Relaxed structures from a DFT study of the hcp Ru(0001) / 4 atomic planes of hcp Ti(0001) / fcc Rh(111) junction

They can include metastable forms and reference structures, such as a clean host or a free molecule. Learned potentials proposed many of the starting structures, and made any amorphous part.

The stack (Rh78Ru80Ti52), relaxed in r2SCAN under constraints:
210
Lattice="10.7172 0 0 -5.3586 9.2814 0 0 0 42" pbc="T T F"
Ru 0 1.547 6.5
Ru 2.679 1.547 6.5
Ru 5.359 1.547 6.5
Ru 8.038 1.547 6.5
Ru -1.34 3.867 6.5
Ru 1.34 3.867 6.5
Ru 4.019 3.867 6.5
Ru 6.698 3.867 6.5
Ru -2.679 6.188 6.5
Ru 0 6.188 6.5
Ru 2.679 6.188 6.5
Ru 5.359 6.188 6.5
Ru -4.019 8.508 6.5
Ru -1.34 8.508 6.5
Ru 1.34 8.508 6.5
Ru 4.019 8.508 6.5
Ru 0 0 8.642
Ru 2.679 0 8.642
Ru 5.359 0 8.642
Ru 8.038 0 8.642
Ru -1.34 2.32 8.642
Ru 1.34 2.32 8.642
Ru 4.019 2.32 8.642
Ru 6.698 2.32 8.642
Ru -2.679 4.641 8.642
Ru 0 4.641 8.642
Ru 2.679 4.641 8.642
Ru 5.359 4.641 8.642
Ru -4.019 6.961 8.642
Ru -1.34 6.961 8.642
Ru 1.34 6.961 8.642
Ru 4.019 6.961 8.642
Ru -0.003 1.549 10.787
Ru 2.678 1.547 10.793
Ru 5.35 1.552 10.788
Ru 8.026 1.555 10.783
Ru -1.345 3.863 10.785
Ru 1.338 3.858 10.784
Ru 4.023 3.866 10.788
Ru 6.698 3.87 10.785
Ru -2.677 6.183 10.788
Ru -0.005 6.174 10.78
Ru 2.683 6.184 10.764
Ru 5.371 6.19 10.78
Ru -4.015 8.511 10.786
Ru -1.344 8.505 10.786
Ru 1.33 8.508 10.766
Ru 4.018 8.514 10.766
Ru 5.351 0.004 12.903
Ru 8.017 0.006 12.875
Ru 10.712 0.001 12.898
Ru 1.33 2.317 12.924
Ru 4.021 2.33 12.927
Ru 6.68 2.327 12.914
Ru 9.356 2.309 12.908
Ru -2.678 4.637 12.932
Ru -0.003 4.621 12.904
Ru 2.683 4.641 12.893
Ru 5.363 4.661 12.912
Ru -1.325 6.945 12.908
Ru 1.337 6.949 12.873
Ru -4.002 6.964 12.909
Ru 4.032 6.971 12.869
Ru -2.676 9.276 12.92
Ru 2.738 6.211 14.984
Ru 1.282 8.437 15.018
Ru 3.961 8.564 15.007
Ru -0.017 1.546 15.099
Ru 2.668 1.531 15.055
Ru 5.296 1.519 15.141
Ru 7.939 1.529 15.093
Ru -1.35 3.827 15.084
Ru 1.402 3.841 15.099
Ru 4.036 3.897 15.105
Ru 6.683 3.887 15.079
Ru 0.052 6.106 15.079
Ru -2.647 6.181 15.095
Ru 5.385 6.269 15.078
Ru -1.361 8.483 15.092
Ru -4.032 8.563 15.091
Ti 8.99 1.716 17.219
Ti 6.061 2.53 17.244
Ti 0.2 3.868 17.206
Ti -2.603 4.622 17.192
Ti 5.188 5.255 17.228
Ti 2.217 5.95 17.241
Ti -0.558 6.871 17.242
Ti -3.391 7.448 17.213
Ti 4.494 8.073 17.231
Ti 4.007 0.366 17.292
Ti 1.134 1.021 17.269
Ti 3.148 3.11 17.255
Ti 1.571 9.023 17.262
Ti 10.122 0.566 19.499
Ti 1.537 2.741 19.494
Ti -1.375 3.357 19.507
Ti 6.464 4.11 19.536
Ti 3.581 4.811 19.506
Ti 0.615 5.541 19.517
Ti -2.156 6.283 19.511
Ti 5.668 6.979 19.502
Ti 2.725 7.714 19.494
Ti -2.979 9.132 19.521
Ti 7.255 1.302 19.649
Ti 4.412 1.978 19.629
Ti -0.111 8.418 19.62
Ti 1.04 1.033 21.763
Ti 0.27 3.884 21.772
Ti -2.573 4.65 21.768
Ti 5.225 5.316 21.767
Ti 2.36 5.986 21.754
Ti -3.43 7.453 21.768
Ti 4.389 8.168 21.757
Ti 8.842 1.798 21.886
Ti 3.165 3.068 21.89
Ti -0.469 6.802 21.889
Ti 1.519 8.924 21.941
Ti 4.036 0.296 21.96
Ti 6.001 2.446 21.962
Ti 10.056 0.476 24.027
Ti 3.693 4.781 24.029
Ti -2.216 6.403 24.035
Ti 5.63 6.985 23.983
Ti 2.83 7.546 24.048
Ti -3.191 9.124 24.04
Ti 1.341 2.632 24.053
Ti -1.349 3.59 24.061
Ti 6.538 4.277 24.055
Ti 0.823 5.44 24.055
Ti 7.355 1.491 24.778
Ti 4.163 1.934 24.773
Ti 0.003 8.233 24.775
Rh 4.263 6.221 26.023
Rh 6.958 6.168 26.028
Rh 5.657 8.531 26.023
Rh 1.77 1.493 26.105
Rh 9.707 1.647 26.071
Rh 5.481 3.626 26.083
Rh 8.166 3.772 26.112
Rh 0.269 3.878 26.134
Rh 2.841 3.89 26.072
Rh -1.027 6.101 26.074
Rh 1.583 6.374 26.105
Rh -2.129 8.517 26.084
Rh 2.803 8.771 26.081
Rh 5.634 0.787 26.287
Rh 9.649 0.017 28.318
Rh 2.961 2.327 28.328
Rh 8.287 2.313 28.328
Rh 6.944 4.647 28.342
Rh 4.273 4.653 28.316
Rh -2.412 6.961 28.318
Rh 0.256 6.99 28.328
Rh 2.949 6.988 28.339
Rh 5.622 6.971 28.306
Rh -3.743 9.278 28.338
Rh 4.276 0.002 28.433
Rh 6.972 0.007 28.436
Rh 0.288 2.324 28.351
Rh 5.615 2.34 28.436
Rh -1.094 4.631 28.352
Rh 1.596 4.676 28.351
Rh 0.268 0.781 30.544
Rh -1.08 3.097 30.548
Rh 1.606 3.102 30.549
Rh -2.421 5.416 30.544
Rh 0.259 5.425 30.548
Rh 2.938 5.428 30.543
Rh 5.612 5.423 30.538
Rh -3.755 7.735 30.537
Rh 4.285 7.748 30.537
Rh 2.939 0.783 30.554
Rh 5.62 0.78 30.594
Rh 8.306 0.783 30.558
Rh 4.275 3.105 30.559
Rh 6.962 3.103 30.554
Rh -1.079 7.736 30.558
Rh 1.601 7.739 30.554
Rh 1.603 1.554 32.719
Rh 4.282 1.554 32.719
Rh 6.961 1.554 32.719
Rh 9.641 1.554 32.719
Rh 0.263 3.874 32.719
Rh 2.942 3.874 32.719
Rh 5.622 3.874 32.719
Rh 8.301 3.874 32.719
Rh -1.077 6.194 32.719
Rh 1.603 6.194 32.719
Rh 4.282 6.194 32.719
Rh 6.961 6.194 32.719
Rh -2.416 8.515 32.719
Rh 0.263 8.515 32.719
Rh 2.942 8.515 32.719
Rh 5.622 8.515 32.719
Rh 1.603 0.007 34.917
Rh 4.282 0.007 34.917
Rh 6.961 0.007 34.917
Rh 9.641 0.007 34.917
Rh 0.263 2.327 34.917
Rh 2.942 2.327 34.917
Rh 5.622 2.327 34.917
Rh 8.301 2.327 34.917
Rh -1.077 4.647 34.917
Rh 1.603 4.647 34.917
Rh 4.282 4.647 34.917
Rh 6.961 4.647 34.917
Rh -2.416 6.968 34.917
Rh 0.263 6.968 34.917
Rh 2.942 6.968 34.917
Rh 5.622 6.968 34.917

The stack (Rh77Ru80Ti52), relaxed in r2SCAN under constraints:
209
Lattice="10.7172 0 0 -5.3586 9.2814 0 0 0 42" pbc="T T F"
Ru 0 1.547 6.5
Ru 2.679 1.547 6.5
Ru 5.359 1.547 6.5
Ru 8.038 1.547 6.5
Ru -1.34 3.867 6.5
Ru 1.34 3.867 6.5
Ru 4.019 3.867 6.5
Ru 6.698 3.867 6.5
Ru -2.679 6.188 6.5
Ru 0 6.188 6.5
Ru 2.679 6.188 6.5
Ru 5.359 6.188 6.5
Ru -4.019 8.508 6.5
Ru -1.34 8.508 6.5
Ru 1.34 8.508 6.5
Ru 4.019 8.508 6.5
Ru 0 0 8.642
Ru 2.679 0 8.642
Ru 5.359 0 8.642
Ru 8.038 0 8.642
Ru -1.34 2.32 8.642
Ru 1.34 2.32 8.642
Ru 4.019 2.32 8.642
Ru 6.698 2.32 8.642
Ru -2.679 4.641 8.642
Ru 0 4.641 8.642
Ru 2.679 4.641 8.642
Ru 5.359 4.641 8.642
Ru -4.019 6.961 8.642
Ru -1.34 6.961 8.642
Ru 1.34 6.961 8.642
Ru 4.019 6.961 8.642
Ru 2.679 1.538 10.788
Ru 5.356 1.538 10.769
Ru 8.046 1.549 10.768
Ru 0.01 1.55 10.782
Ru -1.34 3.874 10.78
Ru 1.34 3.866 10.785
Ru 4.011 3.862 10.78
Ru 6.691 3.872 10.768
Ru -2.686 6.192 10.787
Ru -0.002 6.187 10.785
Ru 2.679 6.188 10.786
Ru 5.35 6.195 10.782
Ru -4.019 8.508 10.783
Ru -1.342 8.497 10.783
Ru 1.345 8.504 10.781
Ru 4.026 8.51 10.788
Ru 0.009 0.014 12.922
Ru 8.05 0.014 12.893
Ru -1.322 2.333 12.885
Ru 1.362 2.315 12.919
Ru 4.026 2.304 12.898
Ru 6.698 2.319 12.874
Ru -0.003 4.641 12.908
Ru 2.682 4.639 12.912
Ru 5.336 4.65 12.881
Ru 8.02 4.645 12.89
Ru -1.354 6.946 12.92
Ru 1.339 6.964 12.91
Ru 4.013 6.98 12.92
Ru 6.681 6.961 12.923
Ru -2.671 9.266 12.924
Ru 0.002 9.262 12.889
Ru 5.425 1.478 15.031
Ru 8.065 1.642 15.015
Ru 6.6 3.845 15.004
Ru 2.727 1.498 15.114
Ru 0.027 1.604 15.092
Ru 3.978 3.812 15.081
Ru -1.366 3.924 15.068
Ru 1.331 3.895 15.082
Ru -2.746 6.163 15.106
Ru 0.024 6.175 15.086
Ru 2.654 6.171 15.088
Ru 5.291 6.18 15.096
Ru -4.02 8.504 15.061
Ru -1.307 8.454 15.095
Ru 1.404 8.504 15.073
Ru 4.03 8.576 15.105
Ti 0.112 0.347 17.209
Ti 7.896 0.964 17.241
Ti 2.088 2.594 17.21
Ti -0.718 3.17 17.243
Ti 7.269 4.009 17.227
Ti -1.472 6.17 17.206
Ti 6.341 6.843 17.214
Ti 3.404 7.474 17.211
Ti 0.428 8.309 17.242
Ti -2.416 9.007 17.227
Ti 4.924 1.952 17.265
Ti 4.29 4.747 17.255
Ti 1.35 5.405 17.302
Ti 1.791 0.906 19.539
Ti 9.549 1.555 19.511
Ti 6.723 2.315 19.54
Ti 0.918 3.684 19.529
Ti -1.96 4.49 19.511
Ti 3.065 5.882 19.548
Ti 0.113 6.655 19.526
Ti -2.793 7.343 19.496
Ti 5.051 8.015 19.462
Ti 4.635 0.165 19.569
Ti 3.753 3.063 19.592
Ti 5.871 5.112 19.559
Ti 2.151 8.716 19.575
Ti -0.755 3.282 21.739
Ti 1.34 5.382 21.734
Ti -1.524 6.137 21.742
Ti 0.206 0.41 21.769
Ti 6.24 6.748 21.773
Ti 3.363 7.642 21.791
Ti 7.916 1.13 21.93
Ti 5.053 1.847 21.856
Ti 2.162 2.465 21.877
Ti 7.054 4.013 21.851
Ti 0.591 8.298 21.875
Ti -2.363 8.974 21.937
Ti 4.228 4.681 21.952
Ti 5.056 8.027 23.897
Ti -0.927 1.669 23.982
Ti 0.911 3.794 23.992
Ti -1.912 4.443 24.003
Ti 2.819 6.029 23.991
Ti 0.067 6.558 23.999
Ti -2.825 7.096 23.991
Ti 4.72 0.042 24.288
Ti 6.767 2.453 24.289
Ti 3.652 3.021 24.313
Ti 1.788 0.542 24.626
Ti 2.453 8.952 24.644
Ti 5.546 5.316 24.65
Rh -0.31 4.93 25.938
Rh 10.191 0.257 25.988
Rh 1.045 2.427 26.004
Rh 8.803 2.582 25.963
Rh 2.516 4.727 25.973
Rh 7.556 5.015 26.007
Rh 3.849 7.088 25.989
Rh 1.184 7.359 26.005
Rh -4.253 7.463 25.99
Rh -1.542 7.491 25.969
Rh 6.312 0.942 26.098
Rh 3.637 1.173 26.1
Rh 5.19 3.371 26.101
Rh -0.349 1.844 28.239
Rh 1.031 4.146 28.234
Rh -1.669 4.16 28.23
Rh 2.38 6.447 28.242
Rh -2.972 6.508 28.244
Rh -0.306 6.491 28.233
Rh 2.341 1.831 28.328
Rh 5.044 1.838 28.34
Rh 7.702 1.824 28.302
Rh 3.729 4.149 28.302
Rh 6.389 4.185 28.327
Rh 5.075 6.469 28.262
Rh -4.338 8.833 28.262
Rh -1.657 8.824 28.305
Rh 1.045 8.783 28.327
Rh 3.68 8.781 28.261
Rh 2.356 0.292 30.478
Rh 5.042 0.278 30.489
Rh 7.727 0.284 30.477
Rh 10.395 0.291 30.459
Rh 1.01 2.623 30.473
Rh 3.694 2.62 30.489
Rh 6.395 2.617 30.489
Rh 9.064 2.618 30.471
Rh -0.316 4.931 30.457
Rh 2.358 4.93 30.472
Rh 5.047 4.939 30.477
Rh 7.74 4.94 30.473
Rh -1.65 7.247 30.473
Rh 1.023 7.234 30.473
Rh 3.708 7.246 30.459
Rh 6.386 7.259 30.46
Rh 1.027 1.065 32.64
Rh 3.707 1.065 32.64
Rh 6.386 1.065 32.64
Rh 9.065 1.065 32.64
Rh -0.312 3.385 32.64
Rh 2.367 3.385 32.64
Rh 5.046 3.385 32.64
Rh 7.726 3.385 32.64
Rh -1.652 5.706 32.64
Rh 1.027 5.706 32.64
Rh 3.707 5.706 32.64
Rh 6.386 5.706 32.64
Rh -2.992 8.026 32.64
Rh -0.312 8.026 32.64
Rh 2.367 8.026 32.64
Rh 5.046 8.026 32.64
Rh -0.312 1.839 34.838
Rh 2.367 1.839 34.838
Rh 5.046 1.839 34.838
Rh 7.726 1.839 34.838
Rh -1.652 4.159 34.838
Rh 1.027 4.159 34.838
Rh 3.707 4.159 34.838
Rh 6.386 4.159 34.838
Rh -2.992 6.479 34.838
Rh -0.312 6.479 34.838
Rh 2.367 6.479 34.838
Rh 5.046 6.479 34.838
Rh -4.331 8.8 34.838
Rh -1.652 8.8 34.838
Rh 1.027 8.8 34.838
Rh 3.707 8.8 34.838

One of the parted halves (Ru80), relaxed in r2SCAN with the first 32 atoms held:
80
Lattice="10.7172 0 0 -5.3586 9.2814 0 0 0 42" pbc="T T F"
Ru 0 1.547 6.5
Ru 2.679 1.547 6.5
Ru 5.359 1.547 6.5
Ru 8.038 1.547 6.5
Ru -1.34 3.867 6.5
Ru 1.34 3.867 6.5
Ru 4.019 3.867 6.5
Ru 6.698 3.867 6.5
Ru -2.679 6.188 6.5
Ru 0 6.188 6.5
Ru 2.679 6.188 6.5
Ru 5.359 6.188 6.5
Ru -4.019 8.508 6.5
Ru -1.34 8.508 6.5
Ru 1.34 8.508 6.5
Ru 4.019 8.508 6.5
Ru 0 0 8.642
Ru 2.679 0 8.642
Ru 5.359 0 8.642
Ru 8.038 0 8.642
Ru -1.34 2.32 8.642
Ru 1.34 2.32 8.642
Ru 4.019 2.32 8.642
Ru 6.698 2.32 8.642
Ru -2.679 4.641 8.642
Ru 0 4.641 8.642
Ru 2.679 4.641 8.642
Ru 5.359 4.641 8.642
Ru -4.019 6.961 8.642
Ru -1.34 6.961 8.642
Ru 1.34 6.961 8.642
Ru 4.019 6.961 8.642
Ru 0 1.546 10.783
Ru 2.679 1.546 10.784
Ru 5.358 1.546 10.784
Ru 8.037 1.546 10.784
Ru -1.34 3.866 10.784
Ru 1.339 3.866 10.783
Ru 4.019 3.866 10.783
Ru 6.698 3.866 10.783
Ru -2.68 6.186 10.784
Ru 0 6.186 10.783
Ru 2.679 6.186 10.784
Ru 5.358 6.186 10.783
Ru -4.019 8.507 10.784
Ru -1.34 8.507 10.784
Ru 1.339 8.507 10.783
Ru 4.019 8.507 10.783
Ru 0 0 12.941
Ru 2.68 0 12.942
Ru 5.359 0 12.941
Ru 8.038 0 12.942
Ru -1.339 2.32 12.941
Ru 1.34 2.32 12.941
Ru 4.019 2.32 12.941
Ru 6.698 2.32 12.941
Ru -2.679 4.641 12.942
Ru 0 4.641 12.941
Ru 2.679 4.641 12.942
Ru 5.359 4.641 12.941
Ru -4.019 6.961 12.941
Ru -1.339 6.961 12.941
Ru 1.34 6.961 12.941
Ru 4.019 6.961 12.941
Ru 0 1.546 15.008
Ru 2.68 1.546 15.008
Ru 5.358 1.545 15.008
Ru 8.038 1.546 15.008
Ru -1.339 3.866 15.008
Ru 1.34 3.866 15.008
Ru 4.019 3.866 15.008
Ru 6.698 3.866 15.008
Ru -2.679 6.187 15.008
Ru 0 6.186 15.008
Ru 2.679 6.187 15.008
Ru 5.359 6.186 15.008
Ru -4.019 8.507 15.008
Ru -1.34 8.507 15.008
Ru 1.34 8.507 15.008
Ru 4.019 8.507 15.008

One of the parted halves (Rh80Ti52), relaxed in r2SCAN with the first 32 atoms held:
132
Lattice="10.7172 0 0 -5.3586 9.2814 0 0 0 42" pbc="T T F"
Rh 1.217 1.906 32.873
Rh 3.897 1.906 32.873
Rh 6.576 1.906 32.873
Rh 9.255 1.906 32.873
Rh -0.122 4.226 32.873
Rh 2.557 4.226 32.873
Rh 5.236 4.226 32.873
Rh 7.915 4.226 32.873
Rh -1.462 6.546 32.873
Rh 1.217 6.546 32.873
Rh 3.897 6.546 32.873
Rh 6.576 6.546 32.873
Rh -2.802 8.867 32.873
Rh -0.122 8.867 32.873
Rh 2.557 8.867 32.873
Rh 5.236 8.867 32.873
Rh -0.122 1.132 35.071
Rh 2.557 1.132 35.071
Rh 5.236 1.132 35.071
Rh 7.915 1.132 35.071
Rh -1.462 3.453 35.071
Rh 1.217 3.453 35.071
Rh 3.897 3.453 35.071
Rh 6.576 3.453 35.071
Rh -2.802 5.773 35.071
Rh -0.122 5.773 35.071
Rh 2.557 5.773 35.071
Rh 5.236 5.773 35.071
Rh -4.141 8.093 35.071
Rh -1.462 8.093 35.071
Rh 1.217 8.093 35.071
Rh 3.897 8.093 35.071
Ti 6.448 1.508 17.344
Ti 3.579 2.237 17.344
Ti 8.524 3.654 17.329
Ti 5.645 4.359 17.342
Ti 2.748 5.08 17.329
Ti -0.957 8.649 17.327
Ti 1.504 0.084 17.363
Ti 9.352 0.786 17.36
Ti 0.67 2.947 17.366
Ti -0.133 5.795 17.37
Ti -3.004 6.522 17.367
Ti 4.82 7.232 17.361
Ti 1.93 7.916 17.369
Ti 3.179 0.554 19.469
Ti 0.278 1.277 19.499
Ti 8.107 1.999 19.467
Ti 5.225 2.701 19.481
Ti 2.335 3.414 19.476
Ti -0.574 4.135 19.5
Ti 7.288 4.844 19.474
Ti 4.389 5.545 19.468
Ti 1.524 6.241 19.501
Ti -1.35 7.005 19.498
Ti -4.252 7.694 19.5
Ti 3.572 8.41 19.498
Ti 0.691 9.121 19.475
Ti 6.469 1.476 21.848
Ti 3.55 2.229 21.849
Ti 5.664 4.381 21.848
Ti 1.528 0.103 21.888
Ti 9.323 0.787 21.887
Ti 0.672 2.96 21.883
Ti 8.483 3.61 21.86
Ti 2.806 5.055 21.861
Ti -0.131 5.79 21.91
Ti -2.98 6.505 21.882
Ti 4.83 7.194 21.886
Ti 1.917 7.9 21.883
Ti -0.967 8.699 21.861
Ti 0.201 1.247 24.133
Ti 5.228 2.693 24.079
Ti 2.254 3.34 24.142
Ti -0.694 4.093 24.15
Ti 7.276 4.941 24.14
Ti -1.32 7.123 24.15
Ti -4.226 7.766 24.13
Ti 3.637 8.341 24.132
Ti 0.793 9.079 24.138
Ti 3.158 0.627 24.168
Ti 8.052 1.931 24.165
Ti 4.475 5.514 24.165
Ti 1.62 6.149 24.152
Rh 1.305 1.907 26.205
Rh 3.916 1.935 26.198
Rh 6.54 1.911 26.198
Rh 9.346 1.936 26.207
Rh 7.95 4.142 26.238
Rh 5.249 4.198 26.196
Rh 2.612 4.303 26.241
Rh 6.53 6.473 26.201
Rh 3.823 6.616 26.209
Rh -2.825 8.772 26.207
Rh -0.215 8.878 26.24
Rh 2.508 8.944 26.203
Rh 5.235 8.869 26.175
Rh -0.031 4.25 26.327
Rh -1.488 6.453 26.323
Rh 1.148 6.613 26.332
Rh -0.099 1.124 28.498
Rh 2.559 1.107 28.494
Rh 5.227 1.132 28.493
Rh 7.938 1.146 28.494
Rh -1.426 3.443 28.52
Rh 1.254 3.44 28.523
Rh 6.582 3.444 28.493
Rh 3.903 3.462 28.493
Rh -2.829 5.75 28.522
Rh 2.55 5.809 28.522
Rh 5.216 5.787 28.494
Rh -4.159 8.08 28.498
Rh -1.486 8.068 28.52
Rh 1.213 8.13 28.524
Rh 3.895 8.119 28.499
Rh -0.121 5.772 28.556
Rh 1.223 0.354 30.702
Rh 3.898 0.353 30.703
Rh 6.577 0.371 30.701
Rh 9.26 0.367 30.702
Rh -0.107 2.677 30.707
Rh 2.569 2.674 30.701
Rh 5.238 2.68 30.698
Rh 7.922 2.682 30.703
Rh -1.461 4.994 30.715
Rh 1.224 5.002 30.715
Rh 3.894 5.004 30.703
Rh 6.568 4.994 30.701
Rh -2.809 7.31 30.707
Rh -0.125 7.324 30.715
Rh 2.555 7.334 30.709
Rh 5.231 7.321 30.702

One of the parted halves (Rh80Ti52, net moment 11.2 μB), relaxed in r2SCAN with the first 32 atoms held:
132
Lattice="10.7172 0 0 -5.3586 9.2814 0 0 0 42" pbc="T T F"
Rh 1.217 1.906 32.873
Rh 3.897 1.906 32.873
Rh 6.576 1.906 32.873
Rh 9.255 1.906 32.873
Rh -0.122 4.226 32.873
Rh 2.557 4.226 32.873
Rh 5.236 4.226 32.873
Rh 7.915 4.226 32.873
Rh -1.462 6.546 32.873
Rh 1.217 6.546 32.873
Rh 3.897 6.546 32.873
Rh 6.576 6.546 32.873
Rh -2.802 8.867 32.873
Rh -0.122 8.867 32.873
Rh 2.557 8.867 32.873
Rh 5.236 8.867 32.873
Rh -0.122 1.132 35.071
Rh 2.557 1.132 35.071
Rh 5.236 1.132 35.071
Rh 7.915 1.132 35.071
Rh -1.462 3.453 35.071
Rh 1.217 3.453 35.071
Rh 3.897 3.453 35.071
Rh 6.576 3.453 35.071
Rh -2.802 5.773 35.071
Rh -0.122 5.773 35.071
Rh 2.557 5.773 35.071
Rh 5.236 5.773 35.071
Rh -4.141 8.093 35.071
Rh -1.462 8.093 35.071
Rh 1.217 8.093 35.071
Rh 3.897 8.093 35.071
Ti 1.511 0.042 17.305
Ti 9.346 0.745 17.305
Ti 6.461 1.455 17.283
Ti 3.569 2.183 17.284
Ti 0.677 2.898 17.304
Ti 8.522 3.611 17.282
Ti 5.645 4.324 17.283
Ti 2.748 5.032 17.281
Ti -0.134 5.749 17.307
Ti -3.007 6.472 17.304
Ti 4.819 7.178 17.304
Ti 1.93 7.875 17.304
Ti -0.953 8.602 17.282
Ti 5.226 2.654 19.448
Ti 3.178 0.509 19.457
Ti 0.279 1.232 19.478
Ti 8.106 1.955 19.457
Ti 2.336 3.367 19.46
Ti -0.566 4.088 19.478
Ti 7.286 4.802 19.46
Ti 4.39 5.5 19.455
Ti 1.52 6.205 19.478
Ti -1.356 6.954 19.48
Ti -4.252 7.65 19.477
Ti 3.572 8.364 19.477
Ti 0.694 9.079 19.461
Ti 3.556 2.194 21.848
Ti 5.659 4.33 21.847
Ti 1.523 0.063 21.889
Ti 9.322 0.744 21.891
Ti 6.461 1.44 21.85
Ti 0.668 2.915 21.886
Ti 8.485 3.574 21.861
Ti 2.798 5.018 21.86
Ti -0.134 5.748 21.913
Ti -2.988 6.472 21.885
Ti 4.834 7.158 21.888
Ti 1.92 7.858 21.886
Ti -0.965 8.654 21.863
Ti 0.2 1.212 24.135
Ti 5.226 2.656 24.081
Ti 2.256 3.307 24.137
Ti -0.695 4.049 24.148
Ti 7.267 4.903 24.132
Ti 1.612 6.107 24.15
Ti -4.228 7.736 24.133
Ti 3.634 8.304 24.132
Ti 0.797 9.038 24.14
Ti 3.162 0.595 24.161
Ti 8.05 1.896 24.163
Ti 4.47 5.48 24.158
Ti -1.322 7.083 24.15
Rh 1.303 1.904 26.203
Rh 3.912 1.931 26.196
Rh 6.541 1.909 26.198
Rh 9.348 1.934 26.206
Rh 7.953 4.142 26.236
Rh 5.249 4.193 26.196
Rh 2.612 4.297 26.235
Rh 6.535 6.464 26.203
Rh 3.826 6.608 26.203
Rh -2.827 8.768 26.208
Rh -0.219 8.878 26.24
Rh 2.513 8.942 26.202
Rh 5.234 8.862 26.177
Rh -0.029 4.253 26.323
Rh -1.486 6.456 26.337
Rh 1.15 6.616 26.326
Rh -0.1 1.122 28.498
Rh 2.558 1.106 28.493
Rh 5.227 1.131 28.492
Rh 7.939 1.145 28.494
Rh -1.425 3.442 28.52
Rh 1.253 3.439 28.52
Rh 6.583 3.442 28.492
Rh 3.903 3.46 28.492
Rh -2.828 5.748 28.524
Rh 2.551 5.807 28.518
Rh 5.216 5.784 28.493
Rh -4.16 8.077 28.499
Rh -1.486 8.068 28.522
Rh 1.214 8.13 28.523
Rh 3.894 8.116 28.498
Rh -0.119 5.773 28.556
Rh 1.223 0.352 30.701
Rh 3.897 0.353 30.702
Rh 6.577 0.371 30.7
Rh 9.26 0.365 30.701
Rh -0.107 2.676 30.706
Rh 2.569 2.674 30.699
Rh 5.238 2.679 30.697
Rh 7.923 2.682 30.702
Rh -1.461 4.994 30.714
Rh 1.225 5.002 30.714
Rh 3.894 5.003 30.701
Rh 6.569 4.993 30.7
Rh -2.809 7.31 30.707
Rh -0.125 7.324 30.714
Rh 2.554 7.333 30.707
Rh 5.231 7.319 30.701

One of the parted halves (Ru80Ti52), relaxed in r2SCAN with the first 32 atoms held:
132
Lattice="10.7172 0 0 -5.3586 9.2814 0 0 0 42" pbc="T T F"
Ru 0 1.547 6.5
Ru 2.679 1.547 6.5
Ru 5.359 1.547 6.5
Ru 8.038 1.547 6.5
Ru -1.34 3.867 6.5
Ru 1.34 3.867 6.5
Ru 4.019 3.867 6.5
Ru 6.698 3.867 6.5
Ru -2.679 6.188 6.5
Ru 0 6.188 6.5
Ru 2.679 6.188 6.5
Ru 5.359 6.188 6.5
Ru -4.019 8.508 6.5
Ru -1.34 8.508 6.5
Ru 1.34 8.508 6.5
Ru 4.019 8.508 6.5
Ru 0 0 8.642
Ru 2.679 0 8.642
Ru 5.359 0 8.642
Ru 8.038 0 8.642
Ru -1.34 2.32 8.642
Ru 1.34 2.32 8.642
Ru 4.019 2.32 8.642
Ru 6.698 2.32 8.642
Ru -2.679 4.641 8.642
Ru 0 4.641 8.642
Ru 2.679 4.641 8.642
Ru 5.359 4.641 8.642
Ru -4.019 6.961 8.642
Ru -1.34 6.961 8.642
Ru 1.34 6.961 8.642
Ru 4.019 6.961 8.642
Ru 0 1.548 10.786
Ru 8.036 1.546 10.786
Ru 2.671 1.554 10.783
Ru 5.352 1.552 10.788
Ru -1.333 3.863 10.781
Ru 1.347 3.87 10.788
Ru 4.019 3.867 10.784
Ru 6.696 3.856 10.783
Ru -2.682 6.178 10.768
Ru 0.01 6.19 10.769
Ru 2.69 6.191 10.783
Ru 5.358 6.178 10.788
Ru -4.027 8.504 10.78
Ru -1.347 8.514 10.768
Ru 1.34 8.515 10.781
Ru 4.02 8.506 10.786
Ru 2.66 0.009 12.885
Ru 5.341 0.005 12.893
Ru 8.036 -0.001 12.911
Ru -1.339 2.323 12.912
Ru 1.334 2.34 12.921
Ru 4.003 2.32 12.925
Ru 6.685 2.305 12.922
Ru 5.367 4.624 12.926
Ru 8.04 4.619 12.886
Ru 0.014 4.654 12.894
Ru 2.689 4.656 12.926
Ru 6.704 6.944 12.893
Ru -1.337 6.962 12.869
Ru 1.359 6.973 12.887
Ru 4.041 6.956 12.92
Ru -5.356 9.28 12.911
Ru -2.611 6.12 15.007
Ru 0.027 6.282 15.015
Ru -1.435 8.484 15.008
Ru -0.025 1.528 15.088
Ru 2.612 1.539 15.099
Ru 5.292 1.525 15.114
Ru 8.062 1.535 15.088
Ru 6.735 3.815 15.1
Ru -1.277 3.862 15.076
Ru 1.353 3.933 15.111
Ru 4.017 3.866 15.066
Ru 5.409 6.14 15.109
Ru 2.708 6.243 15.097
Ru -4.06 8.452 15.073
Ru 4.014 8.533 15.088
Ru 1.311 8.566 15.072
Ti 1.619 0.105 17.249
Ti 6.561 1.528 17.216
Ti 3.66 2.214 17.228
Ti 0.722 2.816 17.214
Ti 8.461 3.654 17.25
Ti 5.605 4.371 17.224
Ti 2.761 4.98 17.226
Ti -0.156 5.593 17.239
Ti -3.122 6.589 17.237
Ti 4.752 7.226 17.215
Ti 1.957 7.806 17.247
Ti -0.77 8.66 17.238
Ti 9.373 0.759 17.304
Ti 3.198 0.502 19.517
Ti 0.33 1.225 19.546
Ti 8.129 1.979 19.548
Ti 5.259 2.664 19.504
Ti 2.355 3.368 19.503
Ti -0.511 4.043 19.537
Ti 7.316 4.822 19.515
Ti 4.418 5.531 19.502
Ti 1.515 6.235 19.515
Ti -1.347 6.946 19.489
Ti -4.283 7.677 19.535
Ti 3.574 8.354 19.548
Ti 0.751 9.124 19.537
Ti 1.537 0.041 21.91
Ti 9.369 0.756 21.903
Ti 6.481 1.468 21.909
Ti 3.595 2.181 21.887
Ti 0.709 2.904 21.911
Ti 8.548 3.616 21.91
Ti 5.661 4.325 21.888
Ti 2.775 5.047 21.886
Ti -0.123 5.746 21.887
Ti -2.995 6.485 21.882
Ti 4.843 7.181 21.91
Ti 1.946 7.897 21.91
Ti -0.923 8.603 21.885
Ti 3.199 0.514 24.026
Ti 0.296 1.227 24.041
Ti 8.138 1.946 24.039
Ti 5.239 2.666 24.031
Ti 2.371 3.377 24.028
Ti 7.305 4.818 24.023
Ti 4.419 5.507 24.033
Ti 1.529 6.221 24.027
Ti -1.348 6.944 24.023
Ti -4.229 7.652 24.049
Ti 3.597 8.375 24.04
Ti 0.706 9.088 24.048
Ti -0.521 4.093 24.052
